Relaxed crystal structures

CdZn4Te5 (P3m1), relaxed in HSE06:
{"group": "P3m1", "cell": {"a": 4.394, "c": 36.224}, "sites": [["Cd", "1a", 0, 0, 0], ["Cd", "1a", 0, 0, 0.2068], ["Zn", "1a", 0, 0, 0.4066], ["Zn", "1a", 0, 0, 0.602], ["Zn", "1a", 0, 0, 0.7975], ["Zn", "1b", "1/3", "2/3", 0.1018], ["Zn", "1b", "1/3", "2/3", 0.3088], ["Zn", "1b", "1/3", "2/3", 0.5043], ["Zn", "1b", "1/3", "2/3", 0.6998], ["Zn", "1b", "1/3", "2/3", 0.8951], ["Te", "1a", 0, 0, 0.0779], ["Te", "1a", 0, 0, 0.2847], ["Te", "1a", 0, 0, 0.4802], ["Te", "1a", 0, 0, 0.6757], ["Te", "1a", 0, 0, 0.8711], ["Te", "1b", "1/3", "2/3", 0.1752], ["Te", "1b", "1/3", "2/3", 0.3824], ["Te", "1b", "1/3", "2/3", 0.5779], ["Te", "1b", "1/3", "2/3", 0.7734], ["Te", "1b", "1/3", "2/3", 0.9685]]}

CdZn4Te5 (I-4), relaxed in HSE06:
{"group": "I-4", "cell": {"a": 9.839, "c": 6.232}, "sites": [["Cd", "2a", 0, 0, 0], ["Zn", "8g", 0.1967, 0.4006, -0.0005], ["Te", "2c", 0, 0.5, 0.25], ["Te", "8g", 0.208, 0.8947, 0.264]]}

Mg2CdZnSe4 (I-42m), relaxed in HSE06:
{"group": "I-42m", "cell": {"a": 5.952, "c": 11.803}, "sites": [["Mg", "4d", 0, 0.5, 0.25], ["Cd", "2a", 0, 0, 0], ["Zn", "2b", 0, 0, 0.5], ["Se", "8i", 0.2369, 0.2369, 0.3752]]}

Mg2CdZnSe4 (I-42m), relaxed in r2SCANh:
{"group": "I-42m", "cell": {"a": 5.935, "c": 11.752}, "sites": [["Mg", "4d", 0, 0.5, 0.25], ["Cd", "2a", 0, 0, 0], ["Zn", "2b", 0, 0, 0.5], ["Se", "8i", 0.2364, 0.2364, 0.3754]]}

Mg2CdZn2Te5 (I-4m2), relaxed in HSE06:
{"group": "I-4m2", "cell": {"a": 4.482, "c": 31.998}, "sites": [["Mg", "4e", 0, 0, 0.1982], ["Cd", "2a", 0, 0, 0], ["Zn", "4e", 0, 0, 0.4001], ["Te", "2c", 0, 0.5, 0.25], ["Te", "4f", 0, 0.5, 0.0537], ["Te", "4f", 0, 0.5, 0.6464]]}

Mg2CdZn2Te5 (C2), relaxed in HSE06:
{"group": "C2", "cell": {"a": 14.26, "b": 6.359, "c": 10.075, "beta": 135.38}, "sites": [["Cd", "2a", 0, 0, 0], ["Zn", "4c", 0.3974, -0.001, 0.1988], ["Mg", "4c", 0.8027, -0.001, 0.3995], ["Te", "2b", 0, 0.7294, 0.5], ["Te", "4c", 0.9043, 0.2643, 0.6979], ["Te", "4c", 0.2039, 0.7463, 0.0927]]}

CdZn4Se4S (Imm2), relaxed in HSE06:
{"group": "Imm2", "cell": {"a": 4.055, "b": 20.229, "c": 5.752}, "sites": [["Cd", "2a", 0, 0, 0], ["Zn", "4d", 0, 0.2028, 0.0216], ["Zn", "4d", 0, 0.4009, 0.0202], ["Se", "4d", 0, 0.1044, 0.2755], ["Se", "4d", 0, 0.3016, 0.274], ["S", "2b", 0, 0.5, 0.2341]]}

CdZn4Se4S (I-4), relaxed in HSE06:
{"group": "I-4", "cell": {"a": 9.051, "c": 5.735}, "sites": [["Cd", "2a", 0, 0, 0], ["Zn", "8g", 0.1906, 0.4041, 0.0093], ["S", "2c", 0, 0.5, 0.25], ["Se", "8g", 0.2115, 0.893, 0.2662]]}

CdZnGe2P4 (P21212), relaxed in HSE06:
{"group": "P2_12_12", "cell": {"a": 10.805, "b": 11.209, "c": 5.617}, "sites": [["Cd", "4c", 0.1263, 0.1268, 0.2473], ["Zn", "4c", 0.1234, 0.623, 0.2514], ["Ge", "4c", 0.1233, 0.3772, 0.7501], ["Ge", "4c", 0.1271, 0.8725, 0.7495], ["P", "2a", 0, 0, 0.5345], ["P", "2b", 0, 0.5, 0.508], ["P", "4c", 0.0072, 0.7425, 0.9787], ["P", "4c", 0.2434, 0.4893, 0.0137], ["P", "4c", 0.2443, 0.7603, 0.4823]]}
